Relaxed surfaces of La2Ta2O7Cl2 (P42/m)

Miller indices refer to the conventional cell with roughly a = 14.6 Å, c = 3.9 Å. A slab's termination, or an adsorbate's site, needn't be the most stable one. Unless it was free, the lattice is the bulk crystal's, which may come from another functional.

A (110) slab (8 Cl, 8 La, 28 O and 8 Ta atoms), relaxed in r2SCAN with the first 26 atoms held:
52
Lattice="3.8937 0 0 0 20.8303 0 0 0 27.918" pbc="T T F"
O 1.947 4.835 12.247
Ta 0 4.493 12.327
O 0 2.601 12.45
La 0 11.916 12.428
La 1.947 0.528 12.498
O 1.947 15.164 12.929
Ta 0 8.134 13.211
Ta 1.947 17.255 13.245
O 0 6.237 13.501
O 1.947 8.229 13.54
O 0 17.334 13.587
O 1.947 19.121 13.791
O 0 0.41 13.966
O 0 10.005 13.952
O 1.947 12.124 14.127
O 0 13.911 14.331
O 1.947 2.187 14.378
O 0 4.178 14.417
Ta 0 2.282 14.707
Ta 1.947 13.991 14.673
O 1.947 16.081 14.989
La 1.947 9.887 15.42
O 0 7.814 15.468
La 0 19.33 15.49
Ta 0 5.922 15.591
O 1.947 5.58 15.671
Cl 1.947 18.613 7.975
Cl 0 7.25 8.223
O 1.947 15.714 9.24
La 0 17.168 9.438
La 1.947 6.645 10.21
O 0 5.174 10.557
Cl 0 20.104 10.769
Ta 1.947 14.885 10.988
O 0 15.143 10.955
Cl 1.947 10.193 11.143
O 1.947 13.056 11.24
O 0 7.825 11.409
O 1.947 17.207 11.368
O 0 2.59 16.509
O 1.947 14.039 16.55
O 1.947 18.189 16.678
Cl 1.947 0.222 16.775
Ta 1.947 16.361 16.93
O 0 16.103 16.964
Cl 0 11.142 17.149
O 0 5.241 17.361
La 1.947 3.77 17.708
La 0 14.077 18.48
O 1.947 15.532 18.678
Cl 0 3.165 19.695
Cl 1.947 12.632 19.943

A (101) slab (24 Cl, 24 La, 84 O and 24 Ta atoms), relaxed in r2SCAN with the first 56 atoms held:
156
Lattice="14.7292 0 0 0 15.2352 0 0 0 27.7084" pbc="T T F"
O 1.474 11.021 11.73
Cl 5.202 10.922 11.756
O 13.256 9.19 12.214
Cl 9.527 9.289 12.188
O 8.312 1.063 12.349
O 4.932 0.709 12.442
Cl 1.883 1.022 12.36
La 11.068 1 12.365
O 1.84 7.754 12.594
La 4.342 7.905 12.554
La 13.19 6.525 12.919
O 0.012 14.059 12.941
O 10.762 6.26 12.989
O 11.342 13.888 12.986
O 8.141 5.799 13.11
La 5.088 13.526 13.082
O 5.01 5.492 13.192
Ta 13.189 13.114 13.19
Cl 8.21 12.693 13.302
O 2.593 12.88 13.252
Ta 6.716 4.589 13.43
Cl 1.517 4.806 13.373
Ta 9.962 4.475 13.461
O 14.325 11.62 13.585
Ta 1.659 11.23 13.688
O 11.819 11.353 13.656
O 8.417 3.376 13.751
O 3.79 2.997 13.851
O 10.939 2.974 13.857
O 6.313 2.595 13.957
Ta 13.07 9.976 14.02
O 0.404 9.586 14.123
O 2.91 9.853 14.053
Ta 4.767 1.496 14.248
Cl 13.213 1.165 14.335
Ta 8.013 1.382 14.278
Cl 6.52 8.513 14.407
O 9.719 0.479 14.517
Ta 1.54 8.092 14.518
O 12.137 8.326 14.456
O 6.589 0.172 14.598
La 9.641 7.681 14.627
O 3.387 7.318 14.723
O 3.967 14.946 14.72
O 14.718 7.147 14.768
La 1.539 14.681 14.79
O 12.889 13.452 15.115
La 10.388 13.301 15.155
Cl 12.846 4.949 15.349
La 3.661 4.971 15.343
O 9.797 5.262 15.266
O 6.418 4.908 15.36
Cl 5.202 11.917 15.52
O 1.474 12.016 15.494
O 13.256 10.185 15.978
Cl 9.527 10.284 15.952
Cl 11.353 2.698 7.782
Cl 4.864 9.633 7.831
O 8.22 3.118 8.564
O 13.377 7.686 8.621
O 12.059 13.012 8.637
O 8.602 0.039 8.699
La 10.829 15.128 8.666
O 1.996 6.981 8.801
La 4.26 6.975 8.815
O 4.985 14.777 8.783
O 5.378 4.69 8.982
O 0.258 10.97 9.005
O 10.755 5.183 9.212
La 13.159 5.525 9.217
La 5.204 12.582 9.329
Cl 8.228 11.783 9.487
O 2.906 11.865 9.529
Ta 13.447 12.167 9.522
Ta 9.727 3.609 9.61
Cl 1.251 4.113 9.675
O 12.447 10.312 9.729
O 0.002 13.475 9.652
Ta 6.717 3.713 9.754
Ta 1.811 10.421 10
O 6.692 1.658 10.089
O 4.016 2.025 10.136
O 8.145 4.952 10.057
Ta 13.23 8.685 10.199
O 9.941 1.789 10.263
O 0.475 8.854 10.326
O 2.955 8.877 10.333
Ta 5.03 0.523 10.384
Cl 12.975 0.604 10.355
Ta 8.189 0.247 10.505
Ta 1.584 7.205 10.601
Cl 6.486 7.63 10.56
O 11.987 7.286 10.757
O 9.847 14.431 10.816
O 3.386 6.316 10.931
O 14.541 6.541 10.915
La 9.661 6.634 10.892
O 6.722 14.365 10.859
O 4.083 14.001 11
La 1.735 13.75 11.075
O 12.825 12.432 11.323
La 10.338 12.186 11.411
La 3.497 3.861 11.545
O 9.905 4.155 11.519
O 6.235 3.874 11.594
Cl 12.924 3.956 11.581
Cl 1.805 2.015 16.127
O 8.494 2.097 16.115
O 4.824 1.816 16.19
La 11.232 2.11 16.164
La 4.392 9.02 16.297
O 1.905 8.774 16.385
La 12.994 7.456 16.633
O 10.646 7.205 16.709
O 8.007 6.841 16.85
La 5.069 14.572 16.817
O 0.188 14.665 16.793
O 11.344 14.89 16.777
O 4.882 6.775 16.892
O 2.742 13.92 16.952
Cl 8.243 13.576 17.148
Ta 13.146 14.001 17.107
Ta 6.54 5.724 17.203
Ta 9.699 5.448 17.324
O 4.788 4.182 17.445
Cl 1.755 5.367 17.353
O 11.774 12.329 17.375
O 14.255 12.352 17.382
Ta 1.499 12.521 17.51
O 10.714 3.946 17.572
O 8.037 4.313 17.619
O 6.585 1.019 17.652
Ta 12.918 10.785 17.708
Cl 13.478 1.858 18.033
Ta 8.013 2.258 17.954
O 2.282 10.894 17.98
Ta 5.002 2.362 18.099
O 14.728 7.731 18.057
Ta 1.282 9.04 18.186
O 11.823 9.341 18.18
Cl 6.501 9.423 18.221
La 9.525 8.624 18.379
La 1.57 0.446 18.492
O 3.974 0.788 18.497
O 9.351 1.28 18.727
O 14.471 10.236 18.703
O 9.744 6.429 18.926
La 10.469 14.231 18.894
O 12.733 14.225 18.908
O 6.127 5.932 19.01
La 3.9 6.078 19.043
O 6.509 2.853 19.145
O 2.671 8.194 19.071
O 1.352 13.52 19.088
Cl 3.376 3.273 19.927
Cl 9.865 11.573 19.878

A (211) slab (32 Cl, 32 La, 112 O and 32 Ta atoms), relaxed in r2SCAN with the first 96 atoms held:
208
Lattice="15.2352 0 0 -1.9903 16.5419 0 0 0 30.33" pbc="T T F"
O 2.28 3.219 12.097
Cl 10.784 3.287 12.325
O 4.885 8.678 12.341
Cl 9.932 7.128 12.37
O -0.208 9.923 12.454
O 7.943 14.62 12.474
Ta 3.507 7.398 12.586
Cl 2.82 11.387 12.605
Cl 1.049 14.768 12.612
O 5.548 3.938 12.699
O 0.679 5.591 12.67
O 7.419 9.408 12.721
O 10.367 15.157 12.918
O 0.019 0.124 13.007
La 8.052 0.104 13.141
La 9.767 9.934 13.149
La 2.432 1.009 13.271
O 13.033 11.459 13.339
La 8.213 4.201 13.356
O 3.118 5.515 13.434
Ta 6.646 7.67 13.379
Ta 9.153 13.497 13.407
O 5.152 6.479 13.545
O 10.471 0.534 13.639
Ta 1.623 4.323 13.599
La 0.056 7.793 13.622
Ta 12.361 15.038 13.571
La 5.838 10.984 13.707
La 13.737 2.059 13.83
La 0.217 11.889 13.837
O 8.251 11.869 13.971
O 11.148 13.378 14.06
O 0.85 2.586 14.257
O 7.591 6.402 14.308
O 2.721 8.055 14.279
Cl 5.449 0.606 14.373
Ta 4.762 4.595 14.392
Cl 5.23 13.767 14.366
O 8.478 2.07 14.524
O -1.664 13.915 14.505
O 3.384 3.315 14.637
Cl 13.573 4.865 14.608
Cl 12.721 8.706 14.653
O 5.989 8.774 14.881
Ta 12.246 12.134 15.022
O 0.863 9.745 15.125
O 10.746 11.083 15.113
O 11.684 16.139 15.069
O 11.764 2.623 15.217
O 6.411 3.962 15.205
Ta 10.263 1.573 15.308
O 8.835 14.11 15.261
O 1.285 4.932 15.449
Cl 9.788 5 15.677
Cl 8.937 8.841 15.722
O 3.89 10.392 15.693
O -1.204 11.636 15.806
O 6.948 16.333 15.825
Ta 2.512 9.112 15.938
O -0.317 7.305 16.022
Cl 1.825 13.101 15.957
Cl 0.054 16.482 15.964
O 4.553 5.651 16.051
O 6.424 11.121 16.073
O 11.362 0.329 16.27
O 14.259 1.837 16.359
La 7.057 1.817 16.493
La 8.772 11.648 16.5
La 1.436 2.723 16.623
La 7.218 5.914 16.708
Ta 5.651 9.384 16.731
O 12.038 13.172 16.691
O 2.122 7.228 16.785
Ta 8.158 15.21 16.759
Ta 13.356 0.21 16.923
O 4.157 8.192 16.897
O 9.476 2.248 16.991
Ta 0.628 6.036 16.951
La -0.939 9.506 16.974
La 4.843 12.697 17.059
La 12.742 3.772 17.181
La -0.778 13.603 17.189
O 7.255 13.583 17.323
O 10.152 15.091 17.412
O -0.145 4.299 17.609
O 1.726 9.769 17.631
Cl 4.454 2.319 17.725
Ta 3.767 6.308 17.744
O 6.595 8.115 17.66
Cl 4.235 15.48 17.718
O 7.483 3.784 17.876
O 12.576 15.628 17.856
O 2.389 5.028 17.989
Cl 12.578 6.579 17.96
Cl 11.726 10.42 18.005
O 4.994 10.488 18.233
O 8.884 15.076 7.917
Cl 8.381 4.803 7.954
Cl 11.106 1.996 8.388
O 2.869 5.543 8.542
O 13.642 0.001 8.677
O 3.464 0.651 8.743
Ta 10.519 15.103 8.745
O 10.785 10.355 8.805
O 11.76 13.666 8.913
O 5.851 6.738 9.021
Cl 1.847 12.477 9.078
Cl 3.985 9.403 9.309
O 8.985 12.738 9.298
O 8.459 7.588 9.439
O -0.795 14.68 9.44
O 1.263 2.623 9.452
Ta 4.439 5.521 9.478
O 6.743 2.163 9.574
O 4.009 3.542 9.821
La 10.659 8.354 9.782
La 7.498 14.486 9.822
Ta 7.56 5.948 9.944
Cl -0.491 7.069 9.89
La 1.394 15.157 9.858
Ta 2.943 1.902 9.961
La 9.013 2.495 9.979
O -0.997 10.065 9.956
Ta 10.152 11.573 10.088
O 6.102 4.6 10.21
La 1.276 4.926 10.252
La 6.734 9.112 10.338
Ta 13.243 13.537 10.295
La 14.908 0.862 10.373
La 1.261 9.859 10.436
O 9.721 15.253 10.425
O 12.081 11.895 10.615
O 9.139 10.054 10.727
Cl 4.747 15.314 10.694
O 8.548 4.737 10.95
Cl 6.215 11.952 10.901
O 9.618 0.287 11.029
O 1.98 0.527 10.971
O 3.672 6.181 11.015
Ta 5.826 2.755 11.059
Cl 14.155 3.499 11.247
O 4.415 1.481 11.345
O -0.805 12.418 11.27
O 6.939 7.011 11.518
O 11.818 9.468 11.545
Ta 13.352 10.578 11.488
O 12.59 14.644 11.606
O 12.789 0.972 11.772
O 1.928 8.069 11.789
O 7.428 2.183 12.031
O 9.841 12.323 11.989
Ta 9.297 16.479 11.99
O 12.668 1.383 18.341
O -0.154 11.524 18.299
Ta 11.222 13.77 18.34
O 5.346 5.638 18.541
O 9.72 12.735 18.558
O 7.929 15.604 18.724
Ta 9.157 3.129 18.843
O 10.692 4.239 18.785
O 0.335 6.695 18.812
O 2.859 12.226 18.985
O 8.079 1.289 19.06
Cl 8.354 10.208 19.083
O 3.602 7.526 19.315
Ta 1.449 10.952 19.271
O 12.891 13.42 19.301
Cl 1.059 1.755 19.429
O 13.961 8.97 19.38
O 5.294 13.18 19.359
O 13.37 3.653 19.603
Cl 0.537 14.935 19.636
O 10.429 1.812 19.715
La 6.013 3.848 19.894
O 10.798 14.995 19.905
Ta 9.266 0.169 20.035
La 0.54 4.594 19.992
La 7.601 12.844 19.957
La 5.998 8.78 20.078
O 1.172 9.107 20.12
Ta 12.357 2.134 20.242
O 8.271 3.642 20.374
Cl 7.765 6.638 20.44
Ta -0.286 7.758 20.386
La 13.496 11.212 20.351
Ta 4.332 11.804 20.369
La 11.851 5.352 20.548
O 3.265 10.165 20.509
La 3.89 15.092 20.472
La 13.021 15.763 20.509
O 0.531 11.544 20.756
O 14.05 6.119 20.891
Ta 2.835 8.185 20.852
O 6.011 11.084 20.878
O 6.079 15.569 20.89
O 13.524 0.969 21.032
Cl 3.289 4.303 21.021
Cl 5.427 1.229 21.252
O 1.423 6.969 21.309
O 10.749 0.041 21.417
O 11.724 3.352 21.525
O 3.81 13.056 21.587
Ta 10 15.145 21.585
O 8.868 13.706 21.653
O 4.406 8.164 21.788
Cl 11.403 11.711 21.942
Cl 14.129 8.904 22.376
O 11.635 15.172 22.413

A (100) slab (8 Cl, 8 La, 28 O and 8 Ta atoms), relaxed in r2SCAN with the first 38 atoms held:
52
Lattice="3.8937 0 0 0 14.7292 0 0 0 35.3724" pbc="T T F"
O 1.947 4.932 12.5
Cl 0 13.213 12.457
Ta 0 8.013 12.681
Ta 0 4.767 12.799
La 1.947 11.068 12.801
O 1.947 8.312 12.866
O 0 6.313 13.936
O 0 10.939 14.328
O 0 3.79 14.351
O 0 8.417 14.744
O 1.947 6.418 15.813
La 1.947 3.661 15.879
Ta 0 9.962 15.88
Cl 1.947 12.846 15.856
Ta 0 6.716 15.999
Cl 0 1.517 16.223
O 1.947 9.797 16.179
O 0 5.01 16.932
O 0 8.141 17.25
O 0 10.762 17.727
La 0 13.19 18.001
O 1.947 14.718 18.13
O 1.947 3.387 18.307
La 1.947 9.641 18.681
Ta 1.947 1.54 19.107
O 0 1.84 19.272
O 1.947 12.137 19.35
La 0 4.342 19.428
Cl 1.947 6.52 19.542
O 1.947 0.404 20.652
O 0 13.256 20.757
O 1.947 2.91 20.928
Cl 0 9.527 20.859
Ta 1.947 13.07 21.056
Ta 1.947 1.659 22.353
O 1.947 11.819 22.48
O 0 1.474 22.651
O 1.947 14.325 22.756
Cl 0 5.554 8.063
La 1.947 5.182 10.098
O 0 4.041 10.977
O 0 6.622 11.38
O 0 9.762 11.918
La 0 10.53 23.837
Cl 1.947 8.45 23.867
O 1.947 2.399 24.098
O 0 13.034 24.221
Ta 1.947 13.231 24.397
O 1.947 11.412 25.031
La 0 1.65 25.387
O 1.947 14.659 25.571
Cl 1.947 2.712 27.177

A (111) slab (24 Cl, 24 La, 84 O and 24 Ta atoms), relaxed in r2SCAN with the first 64 atoms held:
156
Lattice="15.2352 0 0 0.9951 15.2027 0 0 0 28.113" pbc="T T F"
O 5.605 13.014 11.872
La 8.325 2.664 12.048
Ta 7.25 11.69 11.983
O 0.286 3.264 12.086
Cl 12.42 14.927 12.142
O 8.899 10.678 12.174
O 3.351 0.797 12.292
Cl 0.825 11.75 12.324
O 11.964 8.21 12.38
La 3.924 8.81 12.418
Ta 5.995 14.987 12.483
O 7.64 13.663 12.593
La 2.705 3.257 12.744
O 10.738 3.154 12.831
O 15.167 6.561 12.832
Cl 6.942 7.778 12.977
O 3.773 11.244 12.999
O 6.378 0.906 13.146
O 10.078 13.101 13.115
O 13.234 1.808 13.168
Cl 12.276 11.144 13.215
Ta 9.134 14.666 13.258
Ta 11.641 4.747 13.485
O 10.431 6.207 13.528
La 15.23 9.228 13.531
La 2.544 14.598 13.52
Cl 3.537 6.226 13.73
Ta 14.734 2.657 13.795
O 8.912 1.202 13.913
O 13.635 4.226 13.896
O 7.04 11.385 13.926
O 1.284 1.765 14.054
O 9.97 8.777 14.059
O 12.854 6.316 14.217
O 2.343 9.34 14.2
O 5.209 14.36 14.187
Ta 11.756 7.885 14.318
Cl 7.718 4.316 14.383
La 11.26 1.314 14.582
O 0.823 4.335 14.585
Ta 14.849 5.795 14.628
La 9.705 11.147 14.593
O 13.256 8.734 14.945
Ta 3.116 11.078 14.855
Cl 15.209 14.601 14.898
O 4.877 9.636 14.967
O 2.171 12.644 14.998
Cl 4.313 2.764 15.135
O 8.477 14.501 15.114
O 11.323 3.981 15.281
O 0.516 7.388 15.282
La 8.55 7.285 15.369
O 4.61 12.081 15.52
Ta 6.255 10.758 15.63
La 7.33 1.732 15.695
O 14.526 2.332 15.733
O 7.904 9.745 15.821
Cl 11.424 13.995 15.789
O 3.351 15.067 15.939
O 10.969 7.278 16.027
Cl 15.065 10.818 15.971
La 2.929 7.878 16.065
Ta 5 14.055 16.13
O 6.644 12.731 16.241
Cl 6.333 3.638 7.672
O 9.396 1.456 7.854
Cl 1.519 11.943 8.024
O 1.358 3.795 8.42
Cl 13.411 9.492 8.393
La 9.509 3.551 8.507
O 7.039 0.205 8.564
O 4.198 1.827 8.587
O 11.72 4.434 8.937
La 3.413 4.312 9.039
Ta 5.945 1.52 9.26
O 0.936 7.685 9.314
O 10.696 14.086 9.326
Ta 8.889 0.497 9.396
O 14.237 2.453 9.668
La 1.007 9.982 9.81
La 2.683 0.458 9.926
O 7.581 2.327 9.879
O 14.552 5.151 9.871
Ta 0.415 3.554 10.038
Ta 12.628 5.67 10.012
O 11.501 7.194 9.971
Cl 4.397 6.879 10.07
O 10.074 2.004 10.237
O 2.243 2.641 10.502
O 11.067 9.878 10.475
O 3.29 10.308 10.515
O 8.167 12.308 10.469
O 5.194 0.327 10.558
O 13.869 7.245 10.589
Ta 12.708 8.857 10.634
Cl 8.774 5.339 10.674
O 3.363 13.417 10.725
O 1.745 5.22 10.785
La 10.432 12.217 10.843
Ta 0.63 6.791 10.882
La 12.312 2.129 10.974
Cl 0.087 0.128 11.238
Cl 5.252 3.469 11.215
Ta 4.14 11.823 11.244
O 14.205 9.697 11.297
O 5.82 10.634 11.255
O 8.397 0.216 11.435
O 12.353 4.797 11.612
O 1.546 8.299 11.738
La 9.639 8.388 11.692
La 1.616 2.154 16.42
O 9.709 2.243 16.375
O 14.137 5.745 16.501
O 2.858 10.326 16.678
O 12.285 0.845 16.816
Cl 6.003 7.073 16.898
Cl 11.168 10.414 16.875
Ta 8.109 13.922 16.869
O 6.43 15.11 16.858
La 14.178 8.413 17.139
Ta 10.625 3.751 17.231
O 9.509 5.322 17.328
La 1.818 13.528 17.27
Cl 2.481 5.203 17.439
O 8.887 12.327 17.388
Ta 13.782 1.685 17.479
O 12.621 3.297 17.524
O 7.965 0.234 17.598
O 0.188 0.664 17.638
O 9.011 7.901 17.611
O 6.061 10.215 17.555
O 4.083 13.436 17.644
O 1.18 8.538 17.876
Cl 6.857 3.663 18.043
O 14.989 3.348 18.142
Ta 13.862 4.872 18.101
Ta 10.84 6.989 18.075
O 11.938 5.391 18.242
O 3.674 8.215 18.234
La 8.572 10.085 18.187
La 10.247 0.56 18.303
O 12.253 8.089 18.445
Ta 2.366 10.045 18.717
O 10.319 2.857 18.799
O 1.554 11.659 18.787
Ta 5.309 9.022 18.853
La 7.842 6.23 19.074
O 14.77 6.108 19.176
O 7.056 8.715 19.526
O 4.216 10.337 19.549
La 1.746 6.991 19.606
Cl 13.078 1.05 19.72
O 9.896 6.747 19.693
Cl 10.731 13.801 20.089
O 1.858 9.086 20.259
Cl 4.921 6.904 20.441

A (111) slab (40 Cl, 40 La, 140 O and 40 Ta atoms), relaxed in r2SCAN with the first 64 atoms held:
260
Lattice="15.2352 0 0 0.9951 15.2027 0 0 0 35.4073" pbc="T T F"
O 4.61 12.081 15.52
Ta 6.255 10.758 15.63
La 7.33 1.732 15.695
O 14.526 2.332 15.733
O 7.904 9.745 15.821
Cl 11.424 13.995 15.789
O 3.351 15.067 15.939
O 10.969 7.278 16.027
Cl 15.065 10.818 15.971
La 2.929 7.878 16.065
Ta 5 14.055 16.13
O 6.644 12.731 16.241
La 1.71 2.325 16.392
O 9.743 2.221 16.479
O 14.172 5.629 16.479
Cl 5.947 6.846 16.625
O 2.778 10.312 16.646
O 12.238 0.876 16.816
O 9.083 12.169 16.762
O 6.378 15.177 16.793
Cl 11.281 10.212 16.862
Ta 8.139 13.734 16.905
Ta 10.646 3.815 17.132
O 9.436 5.275 17.175
La 14.235 8.296 17.178
La 1.549 13.665 17.168
Ta 13.739 1.725 17.442
Cl 2.542 5.294 17.378
O 12.64 3.294 17.543
O 7.917 0.27 17.56
O 6.045 10.452 17.573
O 0.289 0.833 17.701
O 8.975 7.845 17.706
O 1.347 8.408 17.847
O 4.214 13.428 17.834
O 11.859 5.384 17.864
Cl 6.723 3.383 18.03
Ta 10.761 6.953 17.965
La 10.264 0.382 18.229
O 15.063 3.403 18.232
La 8.71 10.215 18.24
Ta 13.854 4.862 18.275
Ta 2.121 10.146 18.503
Cl 14.214 13.669 18.545
O 12.261 7.802 18.592
O 3.882 8.704 18.614
O 1.176 11.712 18.645
Cl 3.318 1.831 18.783
O 7.482 13.569 18.762
O 10.327 3.049 18.928
O 14.756 6.456 18.929
La 7.555 6.353 19.016
O 3.615 11.149 19.167
La 6.335 0.8 19.342
Ta 5.259 9.826 19.277
O 13.531 1.4 19.38
Cl 10.429 13.063 19.437
O 6.909 8.813 19.468
Cl 14.07 9.886 19.618
O 2.356 14.135 19.586
O 9.974 6.346 19.674
La 1.934 6.946 19.712
Ta 4.005 13.123 19.777
O 5.649 11.799 19.888
Cl 1.507 11.395 7.608
Cl 6.354 3.77 7.764
O 9.406 1.555 7.869
O 1.289 3.831 8.329
Cl 13.435 9.475 8.373
La 9.513 3.642 8.532
O 4.265 1.871 8.643
O 7.068 0.328 8.672
O 11.7 4.521 8.906
La 3.391 4.187 8.956
O 0.962 7.57 9.289
O 10.745 14.177 9.337
Ta 8.932 0.584 9.409
Ta 6.001 1.657 9.401
O 14.217 2.338 9.522
La 1.022 9.907 9.744
La 2.788 0.305 9.941
Ta 0.37 3.457 9.918
O 14.494 5.07 9.937
Cl 4.356 6.824 9.896
O 7.673 2.464 9.975
O 11.475 7.251 10.011
Ta 12.574 5.687 10.067
O 3.451 13.161 10.162
O 10.182 2.022 10.264
O 2.134 2.559 10.42
O 13.861 7.23 10.529
O 11.132 9.977 10.476
Ta 12.695 8.874 10.607
O 3.307 10.211 10.615
O 8.321 12.489 10.559
O 5.287 0.514 10.715
Cl 8.845 5.418 10.726
O 1.706 5.113 10.807
Ta 0.566 6.681 10.825
La 10.609 12.333 10.909
La 12.429 2.02 10.984
Cl 5.145 3.558 11.236
O 5.896 10.803 11.172
Ta 4.176 11.824 11.184
Cl 1.15 15.161 11.162
O 14.221 9.662 11.287
O 8.394 0.295 11.442
O 12.268 4.834 11.657
O 1.522 8.174 11.711
La 9.621 8.476 11.687
O 5.578 13.217 11.682
O 15.328 3.181 12.002
Ta 7.311 11.846 11.957
La 8.629 2.766 12.121
Cl 0.815 11.753 12.137
Cl 12.493 14.742 12.065
O 3.189 0.507 12.216
La 3.824 8.534 12.156
O 8.864 10.626 12.215
O 11.994 8.273 12.39
La 2.491 3.387 12.65
Ta 5.978 14.972 12.587
O 15.123 6.485 12.813
O 7.527 13.706 12.781
O 10.877 3.084 12.868
Cl 6.975 7.816 12.855
O 3.657 11.697 12.99
O 9.987 13.159 13.073
O 13.262 1.658 13.175
Ta 9.096 14.773 13.212
O 6.361 0.917 13.288
Cl 12.235 11.256 13.251
La 15.239 9.244 13.47
Ta 11.667 4.73 13.604
O 10.461 6.18 13.583
La 2.524 14.503 13.583
Cl 3.543 6.125 13.725
Ta 14.728 2.62 13.762
O 8.987 1.194 13.931
O 13.608 4.176 13.933
O 1.246 1.727 14.001
O 9.99 8.787 14.043
O 7.048 11.398 13.952
O 2.402 9.383 14.091
O 12.87 6.302 14.198
O 5.147 14.362 14.207
Ta 11.765 7.886 14.306
Cl 7.695 4.345 14.382
O 0.835 4.301 14.492
La 11.315 1.208 14.61
Ta 14.874 5.8 14.576
La 9.69 11.189 14.58
Ta 3.132 11.063 14.844
O 13.281 8.709 14.931
O 4.857 9.674 14.934
Cl 15.183 14.558 14.912
Cl 4.223 2.739 14.983
O 2.134 12.604 15.06
O 8.522 14.528 15.149
O 11.326 3.957 15.303
La 8.55 7.334 15.344
O 0.567 7.365 15.255
La 0.714 1.344 20.063
O 13.174 4.72 20.104
O 8.698 1.312 20.153
O 1.738 9.353 20.259
O 8.126 11.276 20.347
Cl 5.042 5.939 20.424
Cl 10.312 9.322 20.495
O 5.402 14.206 20.474
O 12.214 15.171 20.476
Ta 7.127 12.817 20.564
Ta 9.625 2.877 20.831
La 13.184 7.47 20.797
La 15.805 12.691 20.827
O 8.43 4.377 20.915
Cl 1.569 4.333 21.026
Ta 12.734 0.792 21.102
O 11.63 2.375 21.21
O 5.113 9.518 21.2
O 7.857 14.498 21.316
O 8.018 6.951 21.406
O 15.505 15.094 21.365
O 10.892 4.502 21.475
O 15.513 7.484 21.476
O 3.211 12.482 21.456
Ta 9.772 6.058 21.645
Cl 5.721 2.553 21.682
O 14.039 2.498 21.824
Ta 12.832 3.948 21.803
La 7.735 9.377 21.824
La 10.256 14.636 21.938
O 2.903 7.76 22.119
O 11.237 7.02 22.232
Ta 1.164 9.107 22.196
Cl 13.26 12.625 22.156
O 15.508 10.722 22.335
O 6.602 12.183 22.417
O 13.623 5.594 22.539
Cl 2.29 0.862 22.553
O 9.377 2.193 22.594
O 2.732 10.175 22.626
La 6.773 5.291 22.758
Ta 4.281 8.909 22.821
O 12.506 0.405 23.017
O 6.075 8.171 23.191
O 1.396 13.255 23.192
La 5.44 0.143 23.251
La 0.635 5.912 23.287
Cl 13.002 9.138 23.343
Cl 9.445 12.127 23.271
O 9.171 5.497 23.405
Ta 2.949 12.035 23.45
La 14.878 0.201 23.72
O 7.743 0.503 23.696
O 4.682 10.664 23.725
O 12.232 3.844 23.75
O 0.871 8.383 23.965
O 11.273 14.218 24.12
Cl 4.12 5.119 24.172
Cl 9.109 8.719 24.245
Ta 6.083 12.056 24.223
O 4.364 13.078 24.236
La 12.07 6.658 24.423
La 14.886 11.548 24.498
Ta 8.698 1.997 24.582
O 7.559 3.565 24.601
Cl 0.42 3.26 24.682
O 3.978 8.164 24.692
O 1.939 11.391 24.848
O 6.952 13.669 24.792
Ta 12.799 15.006 24.8
O 10.639 1.447 24.878
O 14.363 13.904 24.932
O 7.131 6.118 24.987
O 14.317 6.656 25.143
O 6.808 10.72 25.246
Ta 11.926 2.991 25.34
O 13.025 1.427 25.397
O 1.591 6.213 25.432
Cl 4.909 1.854 25.511
O 10.006 3.608 25.47
Ta 8.894 5.221 25.489
La 6.476 8.373 25.466
La 9.238 13.973 25.663
O 10.283 6.34 25.886
Ta 3.263 7.02 26.006
Ta 15.568 8.093 25.998
O 8.302 1.108 26.119
O 14.75 9.704 26.07
O 12.799 4.157 26.502
La 5.874 4.491 26.451
O 2.196 8.349 26.736
O 4.999 6.807 26.764
La 14.987 5.036 26.875
Cl 12.06 14.405 27.034
O 7.975 4.847 27.079
O 15.094 7.123 27.538
Cl 2.91 4.908 27.644
Cl 8.752 12.486 27.799
